Relaxed structures from a DFT study of Nb on Ag's site in Ag (Fm-3m)

They can include metastable forms and reference structures, such as a clean host or a free molecule. Learned potentials proposed many of the starting structures, and made any amorphous part.

A periodic cell (Ag107Nb), relaxed in PBEsol:
108
Lattice="0 -12.1608 0 -12.1608 0 0 0 0 -12.1608" pbc="T T T"
Ag -8.094 -10.134 -10.14
Ag -4.075 -10.134 -10.14
Nb -0.004 -10.134 -10.14
Ag -10.139 -8.109 -10.14
Ag -6.084 -8.102 -10.14
Ag -2.029 -8.109 -10.14
Ag -8.106 -6.076 -10.14
Ag -4.062 -6.076 -10.14
Ag -0.004 -6.063 -10.14
Ag -10.133 -4.054 -10.14
Ag -6.084 -4.054 -10.14
Ag -2.035 -4.054 -10.14
Ag -8.106 -2.032 -10.139
Ag -4.063 -2.032 -10.14
Ag -0.004 -2.044 -10.139
Ag -10.139 0.001 -10.14
Ag -6.085 -0.005 -10.14
Ag -2.029 0.001 -10.14
Ag -10.139 -10.134 -8.114
Ag -6.085 -10.134 -8.108
Ag -2.029 -10.134 -8.114
Ag -8.108 -8.102 -8.107
Ag -4.061 -8.102 -8.108
Ag -0.004 -8.109 -8.114
Ag -10.132 -6.078 -8.108
Ag -6.084 -6.076 -8.109
Ag -2.036 -6.078 -8.108
Ag -8.106 -4.054 -8.109
Ag -4.062 -4.054 -8.109
Ag -0.004 -4.054 -8.108
Ag -10.132 -2.03 -8.107
Ag -6.084 -2.032 -8.109
Ag -2.036 -2.03 -8.108
Ag -8.108 -0.006 -8.107
Ag -4.061 -0.005 -8.108
Ag -0.004 0.001 -8.114
Ag -8.106 -10.134 -6.081
Ag -4.062 -10.134 -6.081
Ag -0.004 -10.134 -6.068
Ag -10.132 -8.102 -6.083
Ag -6.084 -8.104 -6.081
Ag -2.036 -8.102 -6.083
Ag -8.107 -6.077 -6.082
Ag -4.061 -6.077 -6.083
Ag -0.004 -6.076 -6.081
Ag -10.134 -4.054 -6.081
Ag -6.084 -4.054 -6.082
Ag -2.034 -4.054 -6.081
Ag -8.107 -2.031 -6.082
Ag -4.061 -2.03 -6.083
Ag -0.004 -2.032 -6.081
Ag -10.133 -0.006 -6.083
Ag -6.084 -0.004 -6.081
Ag -2.036 -0.006 -6.083
Ag -10.133 -10.134 -4.059
Ag -6.084 -10.134 -4.059
Ag -2.036 -10.134 -4.059
Ag -8.106 -8.104 -4.059
Ag -4.062 -8.104 -4.059
Ag -0.004 -8.103 -4.059
Ag -10.134 -6.076 -4.059
Ag -6.084 -6.077 -4.059
Ag -2.034 -6.076 -4.059
Ag -8.107 -4.054 -4.059
Ag -4.061 -4.054 -4.059
Ag -0.004 -4.054 -4.059
Ag -10.134 -2.032 -4.059
Ag -6.084 -2.031 -4.059
Ag -2.034 -2.032 -4.059
Ag -8.106 -0.004 -4.059
Ag -4.062 -0.004 -4.059
Ag -0.004 -0.005 -4.059
Ag -0.004 -10.134 -2.05
Ag -8.106 -10.134 -2.038
Ag -4.063 -10.134 -2.037
Ag -10.133 -8.102 -2.036
Ag -6.084 -8.104 -2.037
Ag -2.036 -8.102 -2.035
Ag -8.108 -6.077 -2.036
Ag -4.061 -6.077 -2.036
Ag -0.004 -6.076 -2.037
Ag -10.134 -4.054 -2.037
Ag -6.084 -4.054 -2.036
Ag -2.034 -4.054 -2.037
Ag -8.108 -2.03 -2.036
Ag -4.061 -2.031 -2.036
Ag -0.004 -2.032 -2.037
Ag -10.133 -0.006 -2.036
Ag -6.084 -0.004 -2.037
Ag -2.036 -0.006 -2.035
Ag -10.139 -10.134 -0.005
Ag -6.084 -10.134 -0.011
Ag -2.03 -10.134 -0.004
Ag -8.108 -8.102 -0.012
Ag -4.061 -8.102 -0.011
Ag -0.004 -8.109 -0.005
Ag -10.133 -6.078 -0.011
Ag -6.084 -6.076 -0.009
Ag -2.036 -6.078 -0.011
Ag -8.106 -4.054 -0.009
Ag -4.062 -4.054 -0.009
Ag -0.004 -4.054 -0.01
Ag -10.133 -2.03 -0.011
Ag -6.084 -2.032 -0.009
Ag -2.036 -2.03 -0.011
Ag -8.108 -0.006 -0.011
Ag -4.061 -0.006 -0.011
Ag -0.004 0.001 -0.004

A periodic cell (Ag107Nb, net moment 2.5 μB), relaxed in r2SCAN:
108
Lattice="0 -12.3149 0 -12.3149 0 0 0 0 -12.3149" pbc="T T T"
Ag -8.212 -10.262 -10.262
Ag -4.103 -10.262 -10.262
Nb 0 -10.262 -10.262
Ag -10.257 -8.204 -10.262
Ag -6.157 -8.211 -10.262
Ag -2.058 -8.204 -10.262
Ag -8.206 -6.154 -10.262
Ag -4.109 -6.154 -10.262
Ag 0 -6.159 -10.262
Ag -10.264 -4.105 -10.262
Ag -6.157 -4.105 -10.262
Ag -2.051 -4.105 -10.262
Ag -8.206 -2.056 -10.262
Ag -4.109 -2.056 -10.262
Ag 0 -2.051 -10.262
Ag -10.257 -0.005 -10.262
Ag -6.157 0.001 -10.262
Ag -2.058 -0.005 -10.262
Ag -10.257 -10.262 -8.204
Ag -6.157 -10.262 -8.211
Ag -2.058 -10.262 -8.204
Ag -8.207 -8.209 -8.209
Ag -4.108 -8.209 -8.209
Ag 0 -8.204 -8.204
Ag -10.261 -6.155 -8.209
Ag -6.157 -6.157 -8.209
Ag -2.054 -6.155 -8.209
Ag -8.209 -4.105 -8.209
Ag -4.106 -4.105 -8.209
Ag 0 -4.105 -8.211
Ag -10.261 -2.055 -8.209
Ag -6.157 -2.053 -8.209
Ag -2.054 -2.055 -8.209
Ag -8.207 -0.001 -8.209
Ag -4.108 -0.001 -8.209
Ag 0 -0.005 -8.204
Ag -8.206 -10.262 -6.154
Ag -4.109 -10.262 -6.154
Ag 0 -10.262 -6.159
Ag -10.261 -8.209 -6.155
Ag -6.157 -8.209 -6.157
Ag -2.054 -8.209 -6.155
Ag -8.209 -6.156 -6.156
Ag -4.106 -6.156 -6.156
Ag 0 -6.154 -6.154
Ag -10.262 -4.105 -6.157
Ag -6.157 -4.105 -6.158
Ag -2.053 -4.105 -6.157
Ag -8.209 -2.053 -6.156
Ag -4.106 -2.053 -6.156
Ag 0 -2.056 -6.154
Ag -10.261 -0.001 -6.155
Ag -6.157 -0.001 -6.157
Ag -2.054 -0.001 -6.155
Ag -10.264 -10.262 -4.105
Ag -6.157 -10.262 -4.105
Ag -2.051 -10.262 -4.105
Ag -8.209 -8.209 -4.105
Ag -4.106 -8.209 -4.105
Ag 0 -8.211 -4.105
Ag -10.262 -6.157 -4.105
Ag -6.157 -6.158 -4.105
Ag -2.053 -6.157 -4.105
Ag -8.21 -4.105 -4.105
Ag -4.105 -4.105 -4.105
Ag 0 -4.105 -4.105
Ag -10.262 -2.053 -4.105
Ag -6.157 -2.052 -4.105
Ag -2.053 -2.053 -4.105
Ag -8.209 -0.001 -4.105
Ag -4.106 -0.001 -4.105
Ag 0 0.001 -4.105
Ag -8.206 -10.262 -2.056
Ag -4.109 -10.262 -2.056
Ag 0 -10.262 -2.051
Ag -10.261 -8.209 -2.055
Ag -6.157 -8.209 -2.053
Ag -2.054 -8.209 -2.055
Ag -8.209 -6.156 -2.053
Ag -4.106 -6.156 -2.053
Ag 0 -6.154 -2.056
Ag -10.262 -4.105 -2.053
Ag -6.157 -4.105 -2.052
Ag -2.053 -4.105 -2.053
Ag -8.209 -2.053 -2.053
Ag -4.106 -2.053 -2.053
Ag 0 -2.056 -2.056
Ag -10.261 -0.001 -2.055
Ag -6.157 -0.001 -2.053
Ag -2.054 -0.001 -2.055
Ag -10.257 -10.262 -0.005
Ag -6.157 -10.262 0.001
Ag -2.058 -10.262 -0.005
Ag -8.207 -8.209 -0.001
Ag -4.108 -8.209 -0.001
Ag 0 -8.204 -0.005
Ag -10.261 -6.155 -0.001
Ag -6.157 -6.157 -0.001
Ag -2.054 -6.155 -0.001
Ag -8.209 -4.105 -0.001
Ag -4.106 -4.105 -0.001
Ag 0 -4.105 0.001
Ag -10.261 -2.055 -0.001
Ag -6.157 -2.053 -0.001
Ag -2.054 -2.055 -0.001
Ag -8.207 -0.001 -0.001
Ag -4.108 -0.001 -0.001
Ag 0 -0.005 -0.005

A periodic cell (Ag107Nb, net moment 2.4 μB), relaxed in RPBE:
108
Lattice="0 -12.6344 0 -12.6344 0 0 0 0 -12.6344" pbc="T T T"
Ag 0 -12.627 -12.627
Ag -10.536 -10.529 -12.627
Ag -6.317 -10.529 -12.633
Ag -2.099 -10.529 -12.627
Ag 0 -8.43 -12.627
Ag 0 -4.211 -12.633
Ag -10.536 -12.627 -10.529
Ag -6.317 -12.633 -10.529
Ag -2.099 -12.627 -10.529
Ag -8.424 -10.529 -10.529
Ag -4.211 -10.529 -10.529
Nb 0 -10.529 -10.529
Ag -10.536 -8.43 -10.529
Ag -6.317 -8.424 -10.529
Ag -2.099 -8.43 -10.529
Ag -8.422 -6.317 -10.529
Ag -4.212 -6.317 -10.529
Ag 0 -6.318 -10.529
Ag -10.53 -4.211 -10.529
Ag -6.317 -4.211 -10.529
Ag -2.104 -4.211 -10.529
Ag -8.422 -2.106 -10.529
Ag -4.212 -2.106 -10.529
Ag 0 -2.105 -10.529
Ag 0 -12.627 -8.43
Ag -10.536 -10.529 -8.43
Ag -6.317 -10.529 -8.424
Ag -2.099 -10.529 -8.43
Ag -8.422 -8.423 -8.423
Ag -4.212 -8.423 -8.423
Ag 0 -8.43 -8.43
Ag -10.529 -6.317 -8.423
Ag -6.317 -6.317 -8.423
Ag -2.106 -6.317 -8.423
Ag -8.423 -4.211 -8.423
Ag -4.212 -4.211 -8.423
Ag 0 -4.211 -8.424
Ag -10.529 -2.106 -8.423
Ag -6.317 -2.106 -8.423
Ag -2.106 -2.106 -8.423
Ag -8.422 0 -8.423
Ag -4.212 0 -8.423
Ag -8.422 -10.529 -6.317
Ag -4.212 -10.529 -6.317
Ag 0 -10.529 -6.318
Ag -10.529 -8.423 -6.317
Ag -6.317 -8.423 -6.317
Ag -2.106 -8.423 -6.317
Ag -8.423 -6.317 -6.317
Ag -4.212 -6.317 -6.317
Ag 0 -6.317 -6.317
Ag -10.529 -4.211 -6.317
Ag -6.317 -4.211 -6.318
Ag -2.105 -4.211 -6.317
Ag -8.423 -2.106 -6.317
Ag -4.212 -2.106 -6.317
Ag 0 -2.106 -6.317
Ag -10.529 0 -6.317
Ag -6.317 0 -6.317
Ag -2.106 0 -6.317
Ag 0 -12.633 -4.211
Ag -10.53 -10.529 -4.211
Ag -6.317 -10.529 -4.211
Ag -2.104 -10.529 -4.211
Ag -8.423 -8.423 -4.211
Ag -4.212 -8.423 -4.211
Ag 0 -8.424 -4.211
Ag -10.529 -6.317 -4.211
Ag -6.317 -6.318 -4.211
Ag -2.105 -6.317 -4.211
Ag -8.424 -4.211 -4.211
Ag -4.21 -4.211 -4.211
Ag 0 -4.211 -4.211
Ag -10.529 -2.106 -4.211
Ag -6.317 -2.105 -4.211
Ag -2.105 -2.106 -4.211
Ag -8.423 0 -4.211
Ag -4.212 0 -4.211
Ag -8.422 -10.529 -2.106
Ag -4.212 -10.529 -2.106
Ag 0 -10.529 -2.105
Ag -10.529 -8.423 -2.106
Ag -6.317 -8.423 -2.106
Ag -2.106 -8.423 -2.106
Ag -8.423 -6.317 -2.106
Ag -4.212 -6.317 -2.106
Ag 0 -6.317 -2.106
Ag -10.529 -4.211 -2.106
Ag -6.317 -4.211 -2.105
Ag -2.105 -4.211 -2.106
Ag -8.423 -2.106 -2.106
Ag -4.212 -2.106 -2.106
Ag 0 -2.106 -2.106
Ag -10.529 0 -2.106
Ag -6.317 0 -2.106
Ag -2.106 0 -2.106
Ag -8.422 -8.423 0
Ag -4.212 -8.423 0
Ag -10.529 -6.317 0
Ag -6.317 -6.317 0
Ag -2.106 -6.317 0
Ag -8.423 -4.211 0
Ag -4.212 -4.211 0
Ag -10.529 -2.106 0
Ag -6.317 -2.106 0
Ag -2.106 -2.106 0
Ag -8.422 0 0
Ag -4.212 0 0
